Relaxed surfaces of ScTi3N4 (C2/m)

Miller indices refer to the conventional cell with roughly a = 10.1 Å, b = 3.0 Å, c = 5.3 Å, beta = 100.0°. A slab's termination, or an adsorbate's site, needn't be the most stable one. Unless it was free, the lattice is the bulk crystal's, which may come from another functional.

A (31-1) slab (20 N, 5 Sc and 15 Ti atoms), relaxed in r2SCAN:
40
Lattice="6.0702 0 0 -3.0288 6.0692 0 0 0 23.5641" pbc="T T F"
N 6.024 0.046 7.439
Sc -1.519 4.554 7.442
N 3.071 0.039 7.488
N 0.047 3.009 7.475
N 3.003 2.996 7.469
Ti 1.541 1.548 7.643
Ti 4.563 1.511 7.617
Ti 1.5 4.541 7.65
N 1.555 1.542 9.633
N 4.525 1.534 9.587
Ti 0.005 3.055 9.64
Ti 3.038 3.058 9.641
N -1.477 4.526 9.626
N 1.503 4.537 9.643
Ti 0 6.033 9.643
Sc -3.006 6.057 9.66
N 3.011 3.058 11.744
Ti 1.505 4.54 11.723
Ti 1.522 1.515 11.782
Sc 4.557 1.515 11.782
N 0.037 3.057 11.779
Ti -1.49 4.559 11.841
N -2.996 6.041 11.82
N -0.022 6.042 11.785
N 1.489 1.488 13.931
Sc 3.021 3.042 13.904
Ti 0.015 3.066 13.921
N -1.488 4.563 13.922
N 1.492 4.573 13.938
Ti 0.011 6.044 13.924
Ti 3.047 6.041 13.923
N 4.589 1.496 13.977
Ti 1.503 1.482 15.921
Ti 4.551 1.519 15.947
Ti -1.485 4.558 15.914
N 0.041 0.034 16.095
N 2.996 0.021 16.089
N -0.027 2.991 16.076
N 3.09 2.984 16.125
Sc 1.534 4.545 16.123

A (31-1) slab with N4ScTi beyond the crystal's formula (40 N, 10 Sc and 28 Ti atoms), relaxed in r2SCAN:
78
Lattice="6.783 0 0 -1.362 10.8629 0 0 0 23.5641" pbc="T T F"
Sc 0.7 4.819 7.426
N 2.863 5.223 7.448
Sc 3.367 10.099 7.435
N 0.043 0.088 7.455
N 4.064 1.381 7.49
N 1.367 2.681 7.524
N 5.423 3.996 7.52
Ti 2.019 0.682 7.636
Ti 4.659 6.181 7.618
N -0.175 6.786 7.551
N 4.267 8.131 7.552
N 1.237 9.665 7.558
Ti 6.116 2.04 7.657
Ti 3.417 3.376 7.66
Ti -0.564 8.706 7.65
N 2.062 0.705 9.59
Ti 4.095 1.322 9.65
N 6.1 2.062 9.64
N 3.402 3.358 9.639
Ti 5.442 4.065 9.648
N 0.639 4.747 9.61
Sc 2.672 5.473 9.622
N 4.762 6.128 9.583
Ti 0.065 6.798 9.632
Ti 3.982 8.145 9.61
N -0.653 8.77 9.623
Ti 1.398 9.431 9.631
N 3.356 10.147 9.584
Ti 1.329 2.769 9.661
N 2.014 7.51 9.728
Sc 5.406 10.833 9.652
Ti 6.099 2.04 11.741
N 0.021 6.811 11.743
Ti 3.356 10.161 11.726
Sc 2.037 0.677 11.792
N 4.097 1.372 11.755
N 1.342 2.749 11.791
Ti 3.386 3.393 11.782
N 5.431 4.037 11.773
Ti 0.674 4.746 11.823
N 2.676 5.414 11.809
Sc 4.736 6.109 11.772
Ti 2.055 7.488 11.838
N 4.062 8.181 11.782
Ti -0.686 8.825 11.782
N 1.349 9.468 11.782
N 5.39 10.838 11.821
N 3.397 10.139 13.836
Sc 4.101 1.313 13.942
Ti 1.331 2.721 13.916
N 3.371 3.428 13.925
Ti 5.444 4.017 13.903
N 0.673 4.724 13.925
Ti 2.678 5.464 13.914
Sc 0.004 6.816 13.913
Ti 4.013 8.218 13.933
N -0.719 8.879 13.941
Ti 5.346 10.852 13.932
N 2.011 0.659 13.981
N 6.134 2.039 13.954
N 4.711 6.081 13.974
N 2.055 7.503 13.98
Ti 1.429 9.504 13.954
Ti 2.114 0.606 15.946
Ti 3.355 3.411 15.904
Ti 0.657 4.746 15.907
Ti 4.754 6.104 15.928
Ti -0.808 8.943 15.914
N 0.165 0.001 16.013
N 1.35 2.79 16.044
N 5.406 4.105 16.04
N 4.173 7.985 16.006
N 1.144 9.518 16.013
N 3.91 1.563 16.116
Sc 6.073 1.967 16.139
N 2.709 5.406 16.074
N -0.053 6.698 16.109
Sc 2.044 7.55 16.129

A (31-1) slab with N8Ti6 beyond the crystal's formula (40 N, 8 Sc and 30 Ti atoms), relaxed in r2SCAN:
78
Lattice="6.783 0 0 -1.362 10.8629 0 0 0 23.5641" pbc="T T F"
Sc 0.687 4.76 7.426
N 2.788 5.439 7.445
N 0.204 0.074 7.485
N 1.4 2.686 7.508
N 5.396 4.041 7.506
N -0.039 6.846 7.489
N 1.215 9.448 7.534
Ti 2.117 0.574 7.617
N 4.064 1.508 7.574
Ti 6.135 1.954 7.64
Ti 4.719 6.104 7.628
Ti 2.047 7.622 7.631
N 4.108 8.011 7.558
Ti -0.775 8.836 7.638
Ti 3.412 3.342 7.658
N 2.088 0.684 9.584
Ti 4.126 1.28 9.618
N 6.112 2.04 9.626
Ti 1.341 2.723 9.638
N 3.407 3.353 9.639
N 0.639 4.728 9.607
Sc 2.684 5.436 9.643
N 4.78 6.114 9.581
Ti 0.022 6.794 9.621
N 2.011 7.506 9.61
Ti 3.984 8.223 9.619
N -0.698 8.779 9.618
Ti 1.431 9.521 9.607
Sc 5.373 10.829 9.635
Ti 5.455 4.037 9.651
N 3.343 10.162 9.756
N 4.1 1.383 11.748
Ti 6.107 2.049 11.719
N 0.016 6.811 11.734
Ti 2.023 7.506 11.675
Sc 2.035 0.669 11.784
N 1.347 2.748 11.787
Ti 3.386 3.393 11.782
N 5.426 4.038 11.777
Ti 0.666 4.737 11.845
N 2.673 5.404 11.816
Sc 4.738 6.118 11.78
N 4.069 8.187 11.782
Ti -0.686 8.825 11.782
N 1.342 9.462 11.782
N 5.395 10.838 11.83
Ti 3.388 10.143 11.889
N 2.068 7.487 13.808
Sc 4.089 1.35 13.921
Ti 1.318 2.75 13.913
N 3.366 3.434 13.925
Ti 5.432 4.064 13.926
N 0.661 4.746 13.938
Ti 2.647 5.507 13.946
Sc 0.038 6.82 13.929
N -0.674 8.87 13.946
Ti 1.427 9.426 13.945
Ti 5.389 10.855 13.943
N 1.993 0.672 13.983
N 6.134 2.058 13.957
N 4.685 6.102 13.981
Ti 3.98 8.128 13.957
N 3.4 10.143 13.954
Ti 2.054 0.682 15.936
Ti 3.361 3.445 15.906
Ti 0.638 4.832 15.924
Ti 4.656 6.212 15.947
Ti -0.597 8.813 15.926
Ti 3.364 10.027 15.933
N 2.709 5.278 15.99
N 4.196 8.201 16.03
N 1.303 9.639 16.006
N 3.985 1.347 16.119
Sc 6.086 2.027 16.138
N 1.377 2.745 16.058
N 5.373 4.1 16.056
N -0.214 6.713 16.079
N -1.333 10.803 16.075

A (31-1) slab with N2ScTi3 beyond the crystal's formula (38 N, 10 Sc and 30 Ti atoms), relaxed in r2SCAN:
78
Lattice="6.783 0 0 -1.362 10.8629 0 0 0 23.5641" pbc="T T F"
N 4.015 1.392 7.437
N 0.028 6.873 7.448
Sc 3.439 10.215 7.418
N -1.281 10.856 7.407
N 1.359 2.679 7.492
N 5.384 4.051 7.471
Sc 0.659 4.74 7.463
N 2.768 5.452 7.454
N 4.073 8.106 7.473
Ti 1.975 0.829 7.588
Ti 6.054 2.07 7.644
Ti 3.434 3.392 7.643
Ti 4.768 6.092 7.627
Ti 2.107 7.334 7.631
Ti -0.776 8.74 7.63
N 2.061 0.698 9.579
Ti 4.08 1.325 9.624
N 6.094 2.066 9.641
N 3.397 3.35 9.636
N 0.632 4.732 9.642
N 4.782 6.121 9.593
Ti 0.032 6.799 9.645
N 2.031 7.484 9.63
N -0.67 8.782 9.622
N 3.339 10.166 9.61
Sc 5.41 10.842 9.645
Ti 1.334 2.726 9.659
Ti 5.438 4.064 9.657
Sc 2.692 5.411 9.681
Ti 4.034 8.18 9.667
Ti 1.371 9.495 9.738
N 4.1 1.378 11.731
Ti 6.1 2.057 11.726
Ti 2.024 7.464 11.74
Sc 2.019 0.692 11.786
N 1.34 2.758 11.786
Ti 3.386 3.393 11.782
N 5.433 4.028 11.778
Ti 0.673 4.73 11.838
N 2.673 5.408 11.833
Sc 4.754 6.094 11.778
N 0.033 6.801 11.75
N 4.059 8.183 11.796
Ti -0.686 8.825 11.782
N 1.352 9.467 11.768
Ti 3.387 10.185 11.825
N 5.378 10.848 11.814
Ti 4.04 8.154 13.826
Sc 4.081 1.375 13.883
N 6.141 2.054 13.922
Ti 1.335 2.723 13.908
N 3.376 3.436 13.928
Ti 5.439 4.06 13.905
N 0.679 4.721 13.923
Ti 2.693 5.462 13.94
Sc 0.001 6.807 13.919
N -0.702 8.867 13.942
Ti 1.376 9.469 13.897
N 3.38 10.165 13.935
Ti 5.378 10.85 13.919
N 1.991 0.665 13.972
N 4.712 6.088 13.985
N 2.072 7.483 13.954
Ti 2.005 0.694 15.937
Ti 3.339 3.395 15.921
Ti 0.719 4.716 15.92
Ti -0.596 8.91 15.934
Ti 3.303 10.315 15.933
Ti 4.798 5.957 15.976
N 4.005 1.334 16.11
Sc 6.114 2.046 16.101
N 1.388 2.735 16.093
N 5.414 4.107 16.072
N 2.758 5.394 16.127
Sc 1.972 7.434 16.146
N 1.338 9.544 16.092
N 5.383 10.776 16.116
N -0.091 6.793 16.157
